Relaxed structures: Pm-3n Mo3Ge(100) on I4/mmm Ba2ZrS4(001)

1 cell of Mo3Ge(100) on 1 of Ba2ZrS4(001), with [001] along [010]; the film is strained by +0.5% and +0.5% in the plane and −0.1% along its normal. The learned potential PET-MAD placed the film on the substrate, for up to three pairs of terminations. DFT then relaxed up to 6 Å on each side of the interface, with the rest of the substrate held and the rest of the film rigid, and the same atoms of each slab alone.

The interface (6 Ba, 5 Ge, 15 Mo, 12 S and 3 Zr atoms), relaxed in r2SCAN+rVV10:
41
Lattice="4.9585 0 0 0 4.9585 0 0 0 48" pbc="T T F"
S 4.952 4.953 7.073
Ba 2.486 2.478 7.507
S 0.006 2.477 9.646
Zr 0.003 4.956 9.611
S 2.48 4.956 9.645
Ba 2.479 2.479 11.882
S 0 0 12.225
S 2.479 2.479 14.948
Ba 0 0 15.291
S 2.479 0 17.527
S 0 2.479 17.527
Zr 2.479 2.479 17.527
Ba 0 0 19.764
S 2.479 2.479 20.107
S 0 0 22.83
Ba 2.479 2.479 23.173
Zr 0.001 0 25.328
S 0.001 2.479 25.358
S 2.48 0 25.502
Ba 2.481 2.479 27.551
S 0.001 4.958 28.027
Mo 1.274 4.957 30.218
Mo 3.688 4.957 30.218
Ge 0.002 2.478 30.277
Mo 2.482 2.478 31.165
Mo 0.002 1.224 32.614
Mo 0.003 3.733 32.614
Ge 2.482 4.957 32.623
Mo 2.482 2.478 33.71
Ge 0.003 2.478 35.034
Mo 1.242 4.958 35.033
Mo 3.721 4.957 35.033
Mo 2.481 2.479 36.229
Ge 2.482 0 37.446
Mo 0.003 1.264 37.525
Mo 0.002 3.693 37.523
Mo 2.483 2.48 38.702
Mo 1.233 0.006 39.836
Mo 3.725 0.007 39.831
Ge 4.956 2.488 40.297
Mo 2.47 2.454 40.999

The strained slab of Pm-3n Mo3Ge(100) alone (5 Ge and 15 Mo atoms), relaxed in r2SCAN+rVV10:
20
Lattice="4.9585 0 0 0 4.9585 0 0 0 24" pbc="T T F"
Ge 0.001 2.475 6.482
Mo 1.222 4.954 6.747
Mo 3.739 4.954 6.747
Mo 2.481 2.475 7.569
Mo 0.002 1.248 8.996
Mo 0.002 3.702 8.995
Ge 2.481 4.954 9.04
Mo 2.482 2.475 10.129
Ge 0.002 2.475 11.432
Mo 1.241 4.955 11.431
Mo 3.72 4.954 11.431
Mo 2.48 2.476 12.627
Ge 2.481 4.956 13.844
Mo 0.002 1.261 13.923
Mo 0.001 3.69 13.921
Mo 2.482 2.477 15.1
Mo 1.232 0.003 16.234
Mo 3.724 0.005 16.229
Ge 4.955 2.485 16.695
Mo 2.47 2.451 17.397

The interface (6 Ba, 5 Ge, 15 Mo, 12 S and 3 Zr atoms), relaxed in r2SCAN+rVV10:
41
Lattice="4.9585 0 0 0 4.9585 0 0 0 48" pbc="T T F"
S 4.952 4.953 7.319
Ba 2.486 2.478 7.754
S 0.006 2.477 9.893
Zr 0.003 4.956 9.857
S 2.48 4.956 9.892
Ba 2.479 2.479 12.129
S 0 0 12.472
S 2.479 2.479 15.195
Ba 0 0 15.538
S 2.479 0 17.774
S 0 2.479 17.774
Zr 2.479 2.479 17.774
Ba 0 0 20.011
S 2.479 2.479 20.354
S 0 0 23.077
Ba 2.479 2.479 23.42
Zr 4.923 0.001 25.512
S 2.452 0.001 25.675
S 4.859 2.48 25.763
Ba 2.289 2.481 27.68
S 0.433 0.002 28.77
Mo 3.012 0.003 29.912
Ge 3.009 2.482 30.869
Mo 0.539 1.269 30.99
Mo 0.54 3.695 30.991
Mo 3.011 0.003 32.226
Ge 0.536 0.003 33.409
Mo 1.778 2.482 33.419
Mo 4.257 2.482 33.416
Mo 3.021 0.003 34.701
Mo 0.541 1.243 35.877
Ge 3.02 2.482 35.877
Mo 0.542 3.722 35.878
Mo 3.023 0.003 37.158
Ge 0.544 0.002 38.225
Mo 1.784 2.481 38.286
Mo 4.255 2.481 38.284
Mo 3.026 0.004 39.712
Mo 0.545 1.257 40.489
Mo 0.548 3.703 40.49
Ge 3.025 2.481 40.701

The strained slab of Pm-3n Mo3Ge(100) alone (5 Ge and 15 Mo atoms), relaxed in r2SCAN+rVV10:
20
Lattice="4.9585 0 0 0 4.9585 0 0 0 24" pbc="T T F"
Mo 2.997 0.003 6.595
Ge 2.988 2.483 7.478
Mo 0.509 1.25 7.715
Mo 0.509 3.715 7.715
Mo 2.99 0.004 8.895
Ge 0.51 0.004 10.117
Mo 1.755 2.483 10.082
Mo 4.224 2.483 10.082
Mo 2.989 0.004 11.381
Mo 0.509 1.244 12.559
Ge 2.989 2.483 12.558
Mo 0.511 3.723 12.56
Mo 2.992 0.003 13.84
Ge 0.513 0.003 14.907
Mo 1.752 2.481 14.968
Mo 4.223 2.482 14.966
Mo 2.994 0.004 16.393
Mo 0.514 1.257 17.171
Mo 0.517 3.704 17.172
Ge 2.994 2.482 17.383
